Relaxed structures: P21 HfZrO4(001) [ferroelectric hafnia (100)] on Pca21 ZrO2(100)

1 cell of HfZrO4(001) on 1 of ZrO2(100), with [100] along [010]; the film is strained by +0.5% and +0.5% in the plane and −0.1% along its normal. The learned potential PET-MAD placed the film on the substrate, for up to three pairs of terminations. DFT then relaxed up to 6 Å on each side of the interface, with the rest of the substrate held and the rest of the film rigid, and the same atoms of each slab alone.

The strained slab of P21 HfZrO4(001) [ferroelectric hafnia (100)] alone (8 Hf, 32 O and 8 Zr atoms), relaxed in r2SCAN+rVV10:
48
Lattice="5.0641 0 0 0 5.0854 0 0 0 33.6" pbc="T T F"
O 0.002 3.869 6.569
O 2.573 1.17 6.774
Hf 3.866 2.588 7.49
Hf 1.25 5.054 7.671
O 2.363 3.515 8.356
O 4.973 1.298 8.582
O 4.981 3.825 9.14
O 2.273 0.849 9.485
Zr 1.219 2.551 10.09
Zr 3.866 5.065 10.372
O 2.882 3.303 10.97
O 0.168 1.266 11.387
O 0.198 3.8 11.707
O 2.87 0.737 12.169
Hf 3.892 2.539 12.699
Hf 1.178 5.081 13.032
O 2.199 3.276 13.561
O 4.869 1.27 14.071
O 4.879 3.815 14.257
O 2.168 0.72 14.781
Zr 1.188 2.555 15.324
Zr 3.879 0.012 15.648
O 2.899 3.265 16.19
O 0.191 1.274 16.714
O 0.198 3.815 16.9
O 2.869 0.737 17.409
Hf 3.891 2.539 17.939
Hf 1.177 5.081 18.272
O 2.198 3.276 18.801
O 4.868 1.27 19.311
O 4.878 3.815 19.497
O 2.167 0.72 20.021
Zr 1.187 2.555 20.564
Zr 3.878 0.012 20.888
O 2.898 3.265 21.43
O 0.177 1.265 21.895
O 0.185 3.81 22.227
O 2.833 0.801 22.622
Hf 3.876 2.519 23.206
Hf 1.211 5.083 23.515
O 2.334 3.436 24.129
O 4.945 1.264 24.44
O 4.99 3.817 24.975
O 2.306 0.933 25.235
Zr 1.23 2.491 25.942
Zr 3.839 0.002 26.081
O 2.555 3.681 26.867
O 5.024 1.286 27.037

The interface (8 Hf, 60 O and 22 Zr atoms), relaxed in r2SCAN+rVV10:
90
Lattice="5.0641 0 0 0 5.0854 0 0 0 53.76" pbc="T T F"
O 0.026 3.837 7.428
O 2.509 1.144 7.61
Zr 1.216 2.555 8.377
Zr 3.831 5.036 8.534
O 2.74 3.485 9.232
O 0.097 1.267 9.489
O 0.111 3.8 10.026
O 2.765 0.863 10.355
Zr 3.851 2.543 10.974
Zr 1.19 5.065 11.262
O 2.205 3.311 11.857
O 4.886 1.264 12.276
O 4.88 3.803 12.597
O 2.175 0.709 13.068
Zr 1.179 2.551 13.604
Zr 3.885 0.008 13.928
O 2.889 3.252 14.465
O 0.195 1.272 14.992
O 0.195 3.814 15.177
O 2.889 0.709 15.704
Zr 3.885 2.551 16.24
Zr 1.179 0.008 16.564
O 2.175 3.252 17.101
O 4.869 1.272 17.628
O 4.869 3.814 17.812
O 2.175 0.709 18.34
Zr 1.179 2.551 18.876
Zr 3.885 0.008 19.2
O 2.889 3.252 19.736
O 0.194 1.272 20.26
O 0.194 3.814 20.449
O 2.888 0.709 20.973
Zr 3.885 2.549 21.51
Zr 1.182 0.006 21.835
O 2.178 3.25 22.371
O 4.872 1.269 22.894
O 4.872 3.811 23.084
O 2.177 0.707 23.608
Zr 1.179 2.546 24.145
Zr 3.885 0.003 24.468
O 2.886 3.248 25.006
O 0.193 1.268 25.53
O 0.19 3.809 25.719
O 2.888 0.705 26.238
Zr 3.882 2.543 26.78
Zr 1.183 0.003 27.104
O 2.167 3.244 27.637
O 4.874 1.263 28.166
O 4.868 3.807 28.354
O 2.195 0.726 28.864
Hf 1.178 2.539 29.393
Hf 3.888 5.082 29.725
O 2.867 3.27 30.255
O 0.199 1.265 30.765
O 0.187 3.805 30.953
O 2.9 0.707 31.473
Zr 3.88 2.542 32.015
Zr 1.189 5.085 32.339
O 2.169 3.252 32.882
O 4.877 1.26 33.406
O 4.87 3.802 33.592
O 2.199 0.724 34.101
Hf 1.177 2.526 34.631
Hf 3.891 5.068 34.964
O 2.87 3.263 35.493
O 0.2 1.257 36.003
O 0.19 3.802 36.189
O 2.901 0.707 36.713
Zr 3.881 2.542 37.256
Zr 1.19 5.085 37.58
O 2.17 3.252 38.122
O 4.879 1.26 38.646
O 4.872 3.802 38.832
O 2.2 0.724 39.341
Hf 1.178 2.526 39.871
Hf 3.892 5.068 40.204
O 2.872 3.263 40.733
O 0.191 1.244 41.194
O 0.171 3.793 41.515
O 2.874 0.751 41.934
Zr 3.866 2.509 42.531
Zr 1.217 5.078 42.813
O 2.284 3.389 43.432
O 4.976 1.264 43.763
O 4.972 3.817 44.323
O 2.354 0.953 44.554
Hf 1.246 2.491 45.24
Hf 3.859 0.016 45.416
O 2.569 3.695 46.15
O 5.061 1.301 46.339

The strained slab of P21 HfZrO4(001) [ferroelectric hafnia (100)] alone (8 Hf, 32 O and 8 Zr atoms), relaxed in r2SCAN+rVV10:
48
Lattice="5.0641 0 0 0 5.0854 0 0 0 33.6" pbc="T T F"
O 5.021 3.826 6.569
O 2.559 1.118 6.752
Zr 3.835 2.546 7.515
Zr 1.224 5.025 7.662
O 2.296 3.462 8.366
O 4.983 1.274 8.62
O 4.937 3.8 9.161
O 2.315 0.866 9.484
Hf 1.206 2.533 10.082
Hf 3.868 5.052 10.397
O 2.835 3.32 10.976
O 0.176 1.26 11.373
O 0.175 3.794 11.705
O 2.895 0.705 12.171
Zr 3.875 2.54 12.713
Zr 1.183 5.082 13.037
O 2.163 3.25 13.579
O 4.872 1.258 14.104
O 4.865 3.8 14.29
O 2.194 0.722 14.798
Hf 1.171 2.524 15.329
Hf 3.885 5.066 15.662
O 2.865 3.261 16.191
O 0.194 1.255 16.701
O 0.185 3.8 16.887
O 2.896 0.705 17.411
Zr 3.876 2.54 17.953
Zr 1.184 5.082 18.277
O 2.164 3.25 18.819
O 4.873 1.258 19.344
O 4.866 3.8 19.53
O 2.195 0.722 20.038
Hf 1.173 2.524 20.569
Hf 3.887 5.066 20.902
O 2.866 3.261 21.431
O 0.186 1.242 21.892
O 0.165 3.791 22.213
O 2.868 0.749 22.631
Zr 3.861 2.507 23.229
Zr 1.211 5.076 23.511
O 2.278 3.387 24.129
O 4.971 1.262 24.46
O 4.967 3.815 25.021
O 2.348 0.951 25.252
Hf 1.241 2.489 25.937
Hf 3.853 0.014 26.113
O 2.564 3.693 26.848
O 5.055 1.299 27.036
